Relaxed surfaces of LiNi4O5 (I4/m)

Miller indices refer to the conventional cell with roughly a = 6.6 Å, c = 4.2 Å. A slab's termination, or an adsorbate's site, needn't be the most stable one. Unless it was free, the lattice is the bulk crystal's, which may come from another functional.

A (001) slab (12 Li, 48 Ni and 60 O atoms), relaxed in r2SCAN:
120
Lattice="9.2457 0 0 -0.1385 9.3502 0 0 0 24.1382" pbc="T T F"
O 4.623 0 6.954
Ni 6.447 0.895 7.043
O 1.927 0.965 7.041
Ni 3.687 1.861 7.017
Ni 0.867 2.815 7.017
O 2.626 3.71 7.041
Ni 7.352 3.78 7.043
O -0.069 4.675 6.954
Ni 1.755 5.57 7.043
O 6.481 5.64 7.041
Ni 8.24 6.536 7.017
Ni 5.42 7.49 7.017
O 7.18 8.385 7.041
Ni 2.66 8.455 7.043
Li 0 0 7.061
O 8.267 1.967 7.116
O 5.532 2.708 7.116
Li 4.554 4.675 7.061
O 3.575 6.642 7.116
O 0.84 7.383 7.116
O 0 0 9.039
Li 4.623 0 9.033
Ni 1.804 0.911 9.026
Ni 8.318 1.852 9.039
Ni 5.482 2.823 9.039
Ni 2.75 3.765 9.026
Li -0.069 4.675 9.033
O 4.554 4.675 9.039
Ni 6.358 5.586 9.026
Ni 3.625 6.528 9.039
Ni 0.79 7.498 9.039
Ni 7.303 8.44 9.026
O 6.608 0.952 9.065
O 3.707 1.977 9.056
O 0.846 2.698 9.056
O 7.192 3.723 9.065
O 1.916 5.628 9.065
O 8.261 6.652 9.056
O 5.4 7.373 9.056
O 2.499 8.398 9.065
Li 0 0 11.05
O 8.289 1.943 11.016
O 5.511 2.733 11.016
Li 4.554 4.675 11.05
O 3.597 6.618 11.016
O 0.819 7.408 11.016
O 4.623 0 11.057
Ni 6.425 0.9 11.071
O 1.914 0.962 11.065
Ni 3.687 1.837 11.078
Ni 0.867 2.838 11.078
O 2.64 3.713 11.065
Ni 7.374 3.775 11.071
O -0.069 4.675 11.057
Ni 1.733 5.575 11.071
O 6.467 5.637 11.065
Ni 8.24 6.512 11.078
Ni 5.42 7.513 11.078
O 7.193 8.388 11.065
Ni 2.682 8.45 11.071
O 0 0 13.081
Li 4.623 0 13.088
Ni 1.802 0.9 13.068
O 6.537 0.962 13.073
Ni 8.31 1.837 13.061
O 3.666 1.943 13.122
O 0.888 2.733 13.122
Ni 5.49 2.838 13.061
O 7.263 3.713 13.073
Ni 2.751 3.775 13.068
Li -0.069 4.675 13.088
O 4.554 4.675 13.081
O 1.845 5.637 13.073
Ni 6.356 5.575 13.068
Ni 3.618 6.512 13.061
O 8.219 6.618 13.122
O 5.441 7.408 13.122
Ni 0.798 7.513 13.061
O 2.571 8.388 13.073
Ni 7.305 8.45 13.068
Li 0 0 15.105
O 4.623 0 15.099
Ni 6.427 0.911 15.112
O 1.985 0.952 15.073
Ni 3.695 1.852 15.099
O 8.33 1.977 15.082
O 5.469 2.698 15.082
Ni 0.859 2.823 15.099
O 2.569 3.723 15.073
Ni 7.373 3.765 15.112
O -0.069 4.675 15.099
Li 4.554 4.675 15.105
Ni 1.735 5.586 15.112
O 6.539 5.628 15.073
Ni 8.248 6.528 15.099
O 3.638 6.652 15.082
O 0.777 7.373 15.082
Ni 5.413 7.498 15.099
Ni 2.68 8.44 15.112
O 7.122 8.398 15.073
O 3.644 1.967 17.022
O 0.91 2.708 17.022
O 8.198 6.642 17.022
O 5.463 7.383 17.022
Li 4.623 0 17.077
Ni 1.824 0.895 17.095
O 6.55 0.965 17.097
Ni 8.31 1.861 17.121
Ni 5.49 2.815 17.121
O 7.249 3.71 17.097
Ni 2.729 3.78 17.095
Li -0.069 4.675 17.077
O 1.858 5.64 17.097
Ni 6.378 5.57 17.095
Ni 3.618 6.536 17.121
Ni 0.798 7.49 17.121
O 2.557 8.385 17.097
Ni 7.283 8.455 17.095
O 0 0 17.184
O 4.554 4.675 17.184

A (310) slab (6 Li, 24 Ni and 30 O atoms, net moment 0.8 μB), relaxed in r2SCAN:
60
Lattice="4.0313 0 0 2.0156 10.4927 0 0 0 24.5557" pbc="T T F"
O 2.016 10.441 7.039
Ni 4.031 2.128 7.135
Ni 4.031 6.19 7.118
O 2.016 6.45 7.125
O 2.016 1.927 7.201
Li 2.016 4.209 7.163
O 4.031 4.173 7.186
Ni 2.016 8.425 7.151
O 4.031 8.503 7.186
Ni 4.031 10.484 7.203
O 4.031 6.301 9.117
Li 4.031 0.013 9.163
Ni 2.016 2.046 9.178
O 4.031 2.146 9.173
Ni 4.031 4.197 9.151
Ni 2.016 6.29 9.195
O 2.016 8.327 9.214
Ni 4.031 8.428 9.191
O 4.031 10.48 9.219
O 2.016 4.224 9.258
O 2.016 2.089 11.148
Ni 2.016 0.012 11.213
O 4.031 4.121 11.249
O 2.016 6.293 11.236
Li 4.031 6.295 11.218
Ni 2.016 8.357 11.244
O 4.031 8.46 11.225
Ni 4.031 2.083 11.303
Ni 2.016 4.241 11.252
O 4.031 0.027 11.352
O 2.016 8.366 13.203
Ni 4.031 0.036 13.312
Li 2.016 2.098 13.338
O 4.031 2.1 13.319
Ni 4.031 4.152 13.304
O 2.016 4.272 13.307
Ni 2.016 6.31 13.253
Ni 4.031 8.381 13.343
O 4.031 10.425 13.331
O 4.031 6.304 13.408
O 4.031 0.066 15.342
O 4.031 4.169 15.297
O 4.031 8.406 15.337
O 2.016 2.092 15.439
Ni 4.031 2.103 15.361
Ni 2.016 4.196 15.405
O 2.016 6.247 15.383
Ni 4.031 6.347 15.378
Li 2.016 8.38 15.393
Ni 4.031 10.458 15.365
O 4.031 1.943 17.431
Ni 2.016 2.203 17.437
O 2.016 4.22 17.37
Li 4.031 4.184 17.392
Ni 2.016 6.265 17.421
O 4.031 6.466 17.355
Ni 4.031 8.402 17.352
O 4.031 10.383 17.369
Ni 2.016 10.46 17.404
O 2.016 8.445 17.517
